Relaxed surfaces of InAs8Si24 (P-3m1)

Miller indices refer to the conventional cell with roughly a = 7.6 Å, c = 15.3 Å. A slab's termination, or an adsorbate's site, needn't be the most stable one. Unless it was free, the lattice is the bulk crystal's, which may come from another functional.

A (0001) slab (16 As, 2 In and 48 Si atoms), relaxed in r2SCAN:
66
Lattice="7.5563 0 0 0 13.0879 0 0 0 29.7677" pbc="T T F"
In 0 0.075 7.289
As 3.778 2.181 9.52
As 1.897 5.466 9.493
As 5.659 5.466 9.493
As 0 8.739 9.495
As 3.778 8.718 9.468
As 0 2.162 9.59
As 1.853 12.025 9.551
As 5.704 12.025 9.551
Si 0 4.414 10.545
Si 3.778 4.376 10.55
Si 1.892 7.649 10.535
Si 5.664 7.649 10.535
Si 3.778 10.879 10.527
Si 1.911 1.102 10.602
Si 5.646 1.102 10.602
Si 0 10.889 10.586
Si 1.896 1.089 12.935
Si 5.66 1.089 12.935
Si 0 4.364 12.89
Si 3.778 4.364 12.891
Si 1.891 7.644 12.877
Si 5.665 7.644 12.877
Si 0 10.905 12.917
Si 3.778 10.909 12.877
Si 1.89 3.278 13.705
Si 5.667 3.278 13.705
Si 3.778 6.55 13.688
Si 0 6.555 13.68
Si 1.895 9.818 13.701
Si 5.661 9.818 13.701
Si 0 13.086 13.725
Si 3.778 13.075 13.728
Si 3.778 6.546 16.043
Si 0 6.557 16.04
Si 1.888 3.266 16.062
Si 5.668 3.266 16.062
Si 1.883 9.814 16.066
Si 5.673 9.814 16.066
Si 0 13.082 16.08
Si 3.778 13.077 16.088
Si 1.882 5.455 16.833
Si 5.674 5.455 16.833
Si 0 2.18 16.877
Si 3.778 2.18 16.878
Si 0 8.723 16.89
Si 3.778 8.727 16.85
Si 1.887 11.988 16.891
Si 5.669 11.988 16.891
Si 3.778 2.13 19.223
Si 0 2.168 19.218
Si 1.867 5.442 19.165
Si 5.689 5.442 19.165
Si 3.778 8.743 19.181
Si 0 8.752 19.241
Si 1.886 11.983 19.232
Si 5.671 11.983 19.232
As 0 4.363 20.248
As 3.778 4.382 20.178
As 1.925 7.607 20.217
As 5.631 7.607 20.217
As 1.881 1.078 20.275
As 5.675 1.078 20.275
As 0 10.914 20.3
As 3.778 10.893 20.272
In 3.778 6.469 22.479

A (0001) slab (8 As, 1 In and 24 Si atoms), relaxed in r2SCAN with the first 12 atoms held:
33
Lattice="7.5563 0 0 -3.7781 6.5439 0 0 0 27.4477" pbc="T T F"
Si 0 0 11.385
Si -1.888 3.273 11.384
Si 1.888 3.273 11.384
Si 0 6.542 11.384
Si 0 0 13.743
Si 3.778 0.002 13.744
Si 1.891 3.271 13.744
Si 5.666 3.271 13.744
Si 0 2.183 14.55
Si 3.778 2.181 14.548
Si -1.888 5.452 14.55
Si 1.888 5.452 14.55
As 0 2.181 7.19
As 3.778 2.181 7.198
As -1.89 5.454 7.19
As 1.89 5.454 7.19
Si 1.888 1.09 8.235
Si 5.669 1.09 8.235
Si 0 4.363 8.231
Si 3.778 4.364 8.235
Si 1.89 1.091 10.577
Si 5.666 1.091 10.577
Si 0 4.363 10.572
Si 3.778 4.362 10.577
Si 0 2.201 16.88
Si 3.778 2.181 16.915
Si -1.872 5.443 16.88
Si 1.872 5.443 16.88
As 1.853 1.07 17.909
As 5.703 1.07 17.909
As 3.778 4.404 17.909
As 0 4.363 17.952
In 0 0 20.163

A (02-21) slab (32 As, 4 In and 96 Si atoms), relaxed in r2SCAN with the first 42 atoms held:
132
Lattice="7.5563 0 0 -3.7781 31.5416 0 0 0 26.8265" pbc="T T F"
As 0 14.633 11.227
As 3.778 14.601 11.226
As -1.882 30.374 11.237
As 1.882 30.374 11.237
In 3.778 1.358 11.813
As 1.896 3.883 12.388
As 5.661 3.883 12.388
As 3.778 19.624 12.398
As 0 19.656 12.399
Si 0 7.415 12.758
Si 3.778 7.414 12.76
Si -1.891 23.184 12.757
Si 1.891 23.184 12.757
Si 0 5.129 13.243
Si 1.891 10.737 13.169
Si 5.666 10.737 13.169
Si -1.899 20.892 13.239
Si 1.899 20.892 13.239
Si 0 26.507 13.169
Si 3.778 26.507 13.167
Si 3.778 5.125 13.255
Si 0 14.04 13.572
Si 3.778 14.036 13.584
Si -1.899 29.815 13.588
Si 1.899 29.815 13.588
Si 1.888 8.428 13.657
Si 5.669 8.428 13.657
Si 0 24.2 13.658
Si 3.778 24.2 13.66
Si 3.778 11.75 14.069
Si 0 11.751 14.067
Si -1.891 27.522 14.069
Si 1.891 27.522 14.069
As 1.882 15.282 14.438
As 5.674 15.282 14.438
As 0 31.05 14.427
As 3.778 31.082 14.428
In 0 17.807 15.014
As 3.778 4.532 15.599
As 0 4.564 15.6
As -1.882 20.333 15.589
As 1.882 20.333 15.589
Si 1.893 7.864 7.242
Si 5.663 7.864 7.242
Si 0 23.667 7.198
Si 3.778 23.704 7.196
Si 0 9.185 7.521
Si 3.778 9.198 7.516
Si -1.875 25.012 7.502
Si 1.875 25.012 7.502
Si 0 11.442 7.937
Si 3.778 11.453 7.939
As 1.884 12.965 7.932
As 5.672 12.965 7.932
Si -1.88 27.262 7.935
Si 1.88 27.262 7.935
As 3.778 28.762 7.944
As 0 28.785 7.964
As -1.963 19.272 9
As 1.963 19.272 9
As 0 3.28 9.16
As 3.778 3.133 9.376
Si 1.904 6.797 9.423
Si 5.652 6.797 9.423
Si 0 22.588 9.379
Si 3.778 22.743 9.407
Si 1.866 4.433 9.987
Si 5.69 4.433 9.987
Si 0 10.072 9.974
Si 3.778 10.079 9.969
Si 0 20.234 10.013
Si 3.778 20.443 9.999
Si -1.878 25.867 9.96
Si 1.878 25.867 9.96
In 3.778 17.462 10.264
Si 0 7.706 10.428
Si 3.778 7.739 10.443
Si 1.858 13.311 10.372
Si 5.699 13.311 10.372
Si -1.857 23.537 10.441
Si 1.857 23.537 10.441
Si 0 29.082 10.414
Si 3.778 29.065 10.381
Si 1.894 11.045 10.919
Si 5.662 11.045 10.919
Si 0 26.826 10.921
Si 3.778 26.806 10.912
Si 1.884 8.12 15.907
Si 5.673 8.12 15.907
Si 0 23.881 15.906
Si 3.778 23.901 15.914
Si 0 11.426 16.383
Si 3.778 11.459 16.398
Si 0 21.624 16.412
Si 3.778 21.641 16.446
Si -1.857 27.17 16.386
Si 1.857 27.17 16.386
Si 1.92 5.854 16.454
Si 5.636 5.854 16.454
In 0 1.703 16.562
Si 1.912 14.732 16.84
Si 5.644 14.732 16.84
Si 3.778 30.264 16.827
Si 0 30.473 16.814
Si 0 9.086 16.858
Si 3.778 9.093 16.853
Si -1.878 24.84 16.867
Si 1.878 24.84 16.867
Si 1.874 12.368 17.404
Si 5.683 12.368 17.404
Si 3.778 27.964 17.42
Si 0 28.119 17.447
As 0 16.032 17.451
As 3.778 15.885 17.667
As -1.963 31.435 17.826
As 1.963 31.435 17.826
As 1.894 6.2 18.894
As 5.662 6.2 18.894
Si 0 7.712 18.888
Si 3.778 7.723 18.889
As 0 21.922 18.862
As 3.778 21.945 18.882
Si -1.88 23.444 18.891
Si 1.88 23.444 18.891
Si 0 9.967 19.311
Si 3.778 9.98 19.306
Si -1.875 25.694 19.325
Si 1.875 25.694 19.325
Si 1.885 11.301 19.584
Si 5.672 11.301 19.584
Si 0 27.04 19.629
Si 3.778 27.002 19.631

A (20-21) slab (32 As, 4 In and 96 Si atoms), relaxed in r2SCAN with the first 49 atoms held:
132
Lattice="7.5563 0 0 3.7781 31.5416 0 0 0 27.1456" pbc="T T F"
Si 1.888 4.356 11.849
Si 5.669 4.356 11.849
Si 3.778 20.127 11.85
Si 7.556 20.126 11.851
As 3.778 0.007 12.042
As 1.896 15.809 12.045
As 5.661 15.809 12.045
As 7.556 0.036 12.056
As 3.778 10.983 12.132
As 7.556 11.012 12.146
As 5.661 26.752 12.144
As 9.452 26.752 12.144
Si 1.891 6.663 12.34
Si 5.666 6.663 12.34
Si 3.778 22.434 12.339
Si 7.556 22.435 12.337
Si 1.899 0.824 13.325
Si 5.658 0.824 13.325
Si 3.778 16.592 13.341
Si 7.556 16.601 13.332
Si 3.778 7.224 13.573
Si 7.556 7.226 13.572
Si 5.669 22.996 13.574
Si 9.444 22.996 13.574
In 3.778 28.826 13.695
Si 1.891 3.114 13.815
Si 5.666 3.114 13.815
Si 3.778 18.885 13.818
Si 7.556 18.887 13.816
Si 7.556 9.519 14.048
Si 3.778 9.51 14.058
Si 5.677 25.287 14.064
Si 9.436 25.287 14.064
Si 5.669 19.448 15.049
Si 9.444 19.448 15.049
Si 3.778 3.676 15.052
Si 7.556 3.677 15.05
As 3.778 15.099 15.243
As 5.661 30.901 15.246
As 9.452 30.901 15.246
As 1.882 10.302 15.344
As 5.674 10.302 15.344
As 7.556 15.128 15.257
As 3.778 26.075 15.333
As 7.556 26.104 15.347
Si 3.778 5.985 15.538
Si 7.556 5.984 15.54
Si 5.666 21.755 15.541
Si 9.447 21.755 15.541
Si 3.778 7.987 6.593
Si 7.556 8.006 6.599
Si 3.778 19.457 7.464
Si 1.896 3.822 7.603
Si 5.66 3.822 7.603
Si 5.657 25.223 7.84
Si 9.455 25.223 7.84
Si 3.778 9.815 7.932
Si 7.556 9.84 7.932
Si 7.556 19.681 8.271
Si 5.523 20.744 8.52
Si 9.59 20.744 8.52
As 7.556 26.58 8.539
In 7.556 30.554 8.467
Si 3.778 4.889 8.557
Si 7.556 4.874 8.556
As 3.778 26.594 8.553
As 1.921 1.473 8.675
As 5.635 1.473 8.675
As 1.901 11.109 8.743
As 5.655 11.109 8.743
As 3.778 17.145 8.656
As 7.556 17.274 8.662
Si 3.778 7.296 8.961
Si 7.556 7.29 8.953
Si 5.66 23.124 9.072
Si 9.453 23.124 9.072
Si 7.556 1.597 10.143
Si 3.778 1.669 10.23
Si 5.633 17.415 10.159
Si 9.48 17.415 10.159
Si 1.885 7.783 10.306
Si 5.671 7.783 10.306
In 3.778 13.67 10.382
Si 3.778 23.565 10.371
Si 7.556 23.555 10.358
Si 7.556 3.854 10.644
Si 5.666 19.671 10.634
Si 9.447 19.671 10.634
Si 3.778 3.914 10.66
Si 3.778 25.859 10.842
Si 7.556 25.864 10.826
Si 1.873 10.065 10.916
Si 5.684 10.065 10.916
Si 3.778 0.168 16.527
Si 7.556 0.223 16.504
Si 5.657 16.018 16.525
Si 9.456 16.018 16.525
Si 1.9 6.519 16.832
Si 5.656 6.519 16.832
Si 3.778 22.215 16.751
Si 7.556 22.217 16.756
Si 3.778 2.462 16.991
Si 7.556 2.504 17.017
Si 5.692 18.31 17.017
Si 9.421 18.31 17.017
Si 3.778 24.469 17.243
Si 7.556 24.476 17.214
Si 1.934 8.862 17.314
Si 5.622 8.862 17.314
In 7.556 12.081 17.553
Si 3.778 18.771 18.274
Si 1.892 2.731 18.353
Si 5.664 2.731 18.353
Si 2.633 4.931 18.428
Si 4.924 4.931 18.428
Si 7.556 18.693 18.361
As 7.556 9.421 18.581
As 3.778 9.497 18.603
As 5.676 24.661 18.738
As 9.437 24.661 18.738
As 3.778 30.881 18.71
As 1.833 15.237 18.81
As 5.723 15.237 18.81
Si 3.778 21.122 18.846
Si 7.556 21.079 18.83
As 7.556 30.882 18.786
Si 3.778 16.566 19.197
Si 1.885 0.641 19.521
Si 5.671 0.641 19.521
Si 5.682 22.299 19.487
Si 9.43 22.299 19.487
Si 7.556 16.634 19.721

A (12-31) slab (40 As, 5 In and 120 Si atoms), relaxed in r2SCAN with the first 53 atoms held:
165
Lattice="17.1788 0 0 8.3093 18.1835 0 0 0 26.6092" pbc="T T F"
Si 7.191 4.556 11.132
Si 11.356 13.651 11.139
Si 14.965 0.215 11.807
Si 19.124 9.32 11.795
Si 12.972 3.492 11.897
Si 17.128 12.585 11.898
Si 10.961 6.768 11.991
Si 15.115 15.858 11.992
As 23.405 15.995 12.044
As 4.601 1.032 12.113
As 19.225 6.921 12.054
As 8.731 10.141 12.123
Si 12.865 1.184 12.177
Si 17.02 10.278 12.175
Si 10.854 4.46 12.27
Si 15.008 13.551 12.269
Si 8.861 7.738 12.36
Si 13.012 16.816 12.372
Si 16.635 3.396 13.035
Si 20.779 12.485 13.028
Si 14.634 6.658 13.116
Si 18.789 15.748 13.118
Si 8.469 0.84 13.212
Si 12.622 9.931 13.211
As 16.729 0.993 13.263
As 6.269 4.209 13.338
In 4.986 7.142 13.305
As 20.881 10.075 13.271
As 10.421 13.291 13.347
Si 14.528 4.353 13.399
Si 18.681 13.444 13.398
Si 12.515 7.626 13.493
Si 16.671 16.719 13.491
Si 6.371 1.799 13.582
Si 10.515 10.888 13.575
Si 18.289 6.546 14.25
Si 22.447 15.652 14.237
Si 12.142 0.733 14.34
Si 16.296 9.824 14.339
Si 10.13 4.006 14.435
Si 14.285 13.1 14.433
As 18.419 4.143 14.486
As 22.549 13.252 14.497
As 7.925 7.363 14.555
Si 16.189 7.516 14.619
As 12.055 16.472 14.565
Si 20.344 16.61 14.617
Si 10.022 1.699 14.711
Si 14.178 10.791 14.712
Si 8.026 4.963 14.814
Si 12.185 14.069 14.802
Si 15.794 0.633 15.47
Si 19.959 9.728 15.477
As 11.976 15.219 7.007
As 20.692 12.825 7.344
Si 11.29 1.357 7.351
Si 15.281 7.493 7.449
Si 12.679 11.064 7.432
Si 7.791 3.475 7.6
Si 16.13 12.104 7.801
Si 19.81 14.888 7.818
Si 10.156 6.754 7.911
Si 11.544 12.998 7.924
Si 8.99 1.558 8.023
As 17.506 6.671 8.257
Si 15.871 9.79 8.28
As 21.794 16.093 8.283
As 3.976 0.495 8.415
Si 11.558 3.32 8.405
As 8.072 9.939 8.445
Si 14.033 15.129 8.492
Si 9.639 4.57 8.576
In 6.413 12.388 8.602
Si 14.054 12.806 8.663
Si 12.731 0.15 8.828
Si 17.854 8.873 8.852
Si 8.495 7.771 9.072
Si 12.261 16.424 9.071
As 5.954 3.607 9.291
Si 13.794 6.6 9.256
Si 19.759 12.011 9.342
As 15.132 0.736 9.432
Si 11.825 9.83 9.4
Si 18.033 15.087 9.39
Si 7.723 0.267 9.469
As 9.729 13.035 9.546
Si 13.404 4.277 9.551
As 19.998 9.604 9.577
Si 17.583 12.799 9.618
Si 15.905 16.129 9.608
Si 11.596 7.475 9.693
Si 15.299 3.027 9.81
Si 5.631 1.281 9.903
Si 9.705 10.648 9.964
In 1.607 0.745 10.119
Si 17.316 6.2 10.594
Si 15.525 9.419 10.623
Si 21.565 15.276 10.591
Si 11.35 0.208 10.717
Si 9.333 3.663 10.733
As 17.342 3.752 10.755
As 21.536 12.843 10.787
As 7.089 6.973 10.872
Si 13.458 12.657 10.862
Si 9.248 1.294 10.985
Si 15.238 7.151 10.992
Si 19.443 16.098 10.988
Si 13.368 10.372 11.066
As 11.128 16.032 11.107
Si 13.782 3.911 15.543
As 24.331 16.435 15.502
Si 11.911 7.133 15.617
Si 17.902 12.989 15.624
Si 16.016 16.369 15.621
Si 13.692 1.626 15.747
As 20.061 7.311 15.737
As 5.614 1.441 15.822
As 9.808 10.532 15.854
Si 17.817 10.62 15.876
Si 15.8 14.076 15.893
Si 11.625 4.865 15.987
Si 9.834 8.084 16.015
Si 13.894 17.192 16.018
In 8.364 13.539 16.491
Si 17.445 3.636 16.645
Si 21.519 13.003 16.706
Si 11.851 11.257 16.799
Si 15.554 6.809 16.916
Si 9.567 1.485 16.991
As 7.152 4.68 17.032
Si 19.554 16.338 17.001
As 17.421 1.249 17.063
Si 13.746 10.007 17.058
Si 19.427 14.017 17.14
Si 15.325 4.454 17.21
As 12.018 13.548 17.178
Si 17.426 17.38 17.219
Si 7.391 2.273 17.267
As 21.196 10.677 17.319
Si 13.356 7.684 17.353
Si 18.655 6.513 17.537
Si 23.198 16.044 17.538
Si 9.296 5.411 17.757
Si 14.419 14.134 17.781
Si 13.096 1.478 17.947
In 3.558 1.896 18.008
Si 17.511 9.714 18.033
Si 21.427 17.339 18.117
As 19.078 4.345 18.164
Si 15.592 10.964 18.204
As 23.174 13.789 18.194
Si 11.279 4.494 18.33
As 13.665 16.375 18.326
As 9.644 7.613 18.352
Si 18.16 12.726 18.586
Si 15.606 1.285 18.685
Si 16.994 7.53 18.698
Si 11.02 2.18 18.808
Si 15.65 17.579 18.792
Si 19.359 10.809 19.01
Si 14.471 3.22 19.177
Si 11.869 6.791 19.16
As 6.458 1.459 19.265
Si 15.86 12.927 19.258
As 23.484 17.248 19.602
